Relaxed point defects in SnSiGe6 (R3m)

Each is one defect in a periodic cell, named by the atoms that it adds and removes. Nearby atoms may have rearranged, and its site needn't be the most stable one. Unless it was free, the lattice is the bulk crystal's, which may come from another functional.

One interstitial Si atom (Ge36Si7Sn6, charge -4), loosely relaxed in r2SCAN:
49
Lattice="0 9.4006 3.3302 0 0 -9.9905 -12.2118 2.3502 3.3302" pbc="T T T"
Ge -1.895 3.412 -7.66
Sn -4.059 2.326 -6.779
Ge -8.257 2.28 -6.69
Ge -1.947 5.65 -6.703
Ge -0.031 2.266 -4.256
Ge -8.289 2.388 -4.274
Ge -10.274 5.865 -4.28
Si -4.083 2.378 -4.235
Ge -2.082 5.834 -4.224
Ge -6.025 5.876 -4.24
Ge -12.209 9.276 -4.173
Si -0.039 9.313 -4.138
Si -8.169 9.354 -4.072
Ge -4.067 9.179 -3.965
Ge -6.193 1.328 -3.68
Ge -2.091 1.193 -3.418
Ge -12.191 4.56 -3.394
Ge -10.168 8.174 -3.354
Ge -4.07 4.66 -3.342
Sn -8.158 4.77 -3.257
Ge -6.202 8.148 -3.273
Ge -1.979 8.125 -3.249
Ge -5.152 1.736 -1.51
Ge -2.438 1.235 -0.923
Ge -4.176 4.707 -0.852
Ge -10.084 8.247 -0.891
Ge -1.85 8.231 -0.801
Ge -6.207 8.293 -0.807
Si -8.226 4.798 -0.687
Ge -10.22 3.512 -0.069
Ge -6.319 3.468 -0.052
Ge -2.054 3.572 -0.125
Ge -10.232 10.564 -0.056
Sn -12.175 7.02 0.035
Ge -8.157 7.082 0.119
Sn -4.034 7.131 0.083
Ge -10.23 3.499 2.415
Ge -6.253 3.486 2.42
Si -5.906 8.94 2.381
Ge -10.121 10.549 2.432
Si -3.957 6.765 2.639
Si -12.164 6.971 2.593
Ge -8.038 7.336 2.64
Ge -10.109 5.839 3.237
Ge -6.092 5.808 3.28
Sn -0.203 9.407 3.275
Ge -12.095 9.297 3.353
Ge -3.9 8.913 3.639
Sn -7.743 10.296 3.554

One interstitial Si atom (Ge36Si7Sn6, charge -1, atomic moments summing to 0.5 μB), loosely relaxed in r2SCAN:
49
Lattice="0 9.4006 3.3302 0 0 -9.9905 -12.2118 2.3502 3.3302" pbc="T T T"
Ge -2.017 3.541 -7.488
Ge -0.001 2.259 -6.863
Ge -8.199 2.278 -6.674
Ge -6.101 5.87 -6.655
Ge -2.104 5.851 -6.657
Sn -4.107 2.366 -6.471
Ge -10.265 5.904 -4.27
Si -0.08 9.344 -4.318
Ge -8.343 2.296 -4.205
Ge -2.162 5.857 -4.201
Ge -6.104 5.981 -4.175
Si -8.224 9.38 -4.061
Si -4.396 2.581 -3.928
Ge -4.187 9.288 -3.91
Ge -2.028 8.184 -3.427
Ge -1.01 0.599 -3.293
Ge -6.325 1.292 -3.284
Sn -0.06 4.582 -3.344
Sn -8.182 4.715 -3.307
Ge -10.233 8.209 -3.338
Ge -4.173 4.847 -3.191
Ge -6.276 8.236 -3.219
Si -3.251 0.937 -2.836
Ge -11.95 4.604 -1.11
Ge -1.673 7.937 -1.03
Ge -10.166 8.201 -0.857
Ge -6.082 1.239 -0.783
Si -8.016 4.694 -0.755
Ge -6.282 8.343 -0.778
Ge -4.08 4.926 -0.69
Ge -2.485 1.292 -0.625
Sn -0.169 0.035 -0.313
Ge -9.999 3.52 -0.121
Ge -10.346 10.545 -0.079
Ge -6.034 3.578 0.045
Ge -2.094 3.614 0.049
Ge -8.168 6.996 0.022
Sn -3.988 7.54 0.149
Ge -10.109 3.481 2.358
Ge -0.058 6.905 2.402
Ge -10.272 10.556 2.404
Ge -6.201 3.529 2.509
Si -12.169 6.773 2.546
Ge -8.148 6.947 2.469
Si -4.106 7.091 2.683
Ge -10.129 5.747 3.27
Ge -12.066 9.036 3.262
Sn -8.184 9.383 3.366
Ge -4.257 9.328 3.657

Sn in place of one Si atom (Ge72Si11Sn13, charge +2), loosely relaxed in r2SCAN:
96
Lattice="12.2118 2.3502 -6.6604 -4.0706 11.7508 6.6604 8.1412 -9.4006 6.6604" pbc="T T T"
Sn 12.199 2.349 -4.076
Ge 10.052 1.103 -3.299
Sn 8.143 4.696 -3.316
Ge 16.279 -2.43 -0.876
Ge 6.028 1.215 -0.878
Ge 14.188 1.205 -0.853
Ge 10.098 8.266 -0.876
Si 12.205 -2.358 -0.757
Ge 10.209 1.194 -0.836
Si 8.133 4.697 -0.755
Ge 12.207 4.651 -0.842
Ge 10.196 -3.512 -0.021
Ge 14.229 -3.515 -0.026
Ge 4.074 -0.03 -0.027
Sn 8.118 -0.012 0.042
Ge 12.212 -0.03 -0.032
Sn 16.296 -0.012 0.029
Ge 6.124 3.539 -0.023
Ge 10.156 3.538 -0.029
Ge 8.14 7.026 -0.029
Sn 4.07 7.05 0.016
Ge 12.22 -0.081 2.448
Ge 8.135 6.975 2.449
Ge 16.226 -7.134 2.454
Ge 6.035 -3.487 2.458
Ge 10.239 -3.484 2.456
Ge 14.172 -3.492 2.453
Ge 18.356 -3.444 2.462
Ge 4.124 -0.081 2.456
Ge 1.977 3.604 2.456
Ge 6.162 3.562 2.457
Ge 10.097 3.562 2.452
Ge 14.302 3.562 2.453
Ge 6.004 10.577 2.454
Ge 10.263 10.572 2.458
Si 8.151 -0.008 2.596
Si 16.272 -0.004 2.578
Si 4.063 7.046 2.576
Si 12.202 7.045 2.581
Sn 8.146 -4.698 3.344
Ge 12.209 -4.726 3.3
Ge 2.169 -1.245 3.348
Ge 6.161 -1.168 3.324
Ge 10.175 -1.159 3.307
Ge 14.272 -1.169 3.308
Sn 4.065 2.349 3.345
Ge 8.138 2.325 3.304
Sn 12.207 2.348 3.338
Ge 16.277 2.316 3.276
Ge 2.065 5.909 3.308
Ge 6.087 5.891 3.306
Ge 10.193 5.888 3.302
Ge 14.219 5.889 3.285
Sn -0.005 9.407 3.342
Ge 4.056 9.356 3.303
Sn 8.139 9.405 3.344
Ge 0.001 2.488 3.357
Ge 16.275 2.242 5.749
Ge 10.263 -8.17 5.753
Ge 12.208 -4.777 5.778
Ge 6.167 -1.138 5.797
Ge 10.105 -1.135 5.785
Ge 14.305 -1.14 5.785
Ge 8.141 2.273 5.782
Ge 2.097 5.916 5.785
Ge 6.029 5.916 5.784
Ge 10.236 5.911 5.778
Ge 14.143 5.931 5.763
Ge 4.068 9.322 5.781
Si 8.135 -4.7 5.905
Si 12.204 2.344 5.9
Si 4.065 2.351 5.906
Si -0.004 9.395 5.904
Ge 6.13 -5.857 6.645
Ge 10.159 -5.855 6.636
Ge 8.146 -2.373 6.636
Ge 2.058 1.191 6.633
Ge 6.089 1.193 6.631
Ge 10.198 1.189 6.638
Ge 14.223 1.186 6.635
Ge 4.07 4.68 6.633
Ge 12.205 4.669 6.634
Ge -2.011 8.238 6.637
Ge 2.021 8.241 6.64
Sn 0 4.724 6.692
Sn 8.141 4.704 6.662
Ge 8.14 -2.421 9.113
Ge 6.027 1.217 9.11
Ge 10.233 1.21 9.115
Ge 4.06 4.627 9.111
Si 8.124 4.703 9.218
Ge 6.129 3.549 9.94
Ge 6.082 -3.484 9.968
Ge 10.123 3.537 9.963
Ge 0.019 7.004 9.973
Sn 4.073 2.348 13.15
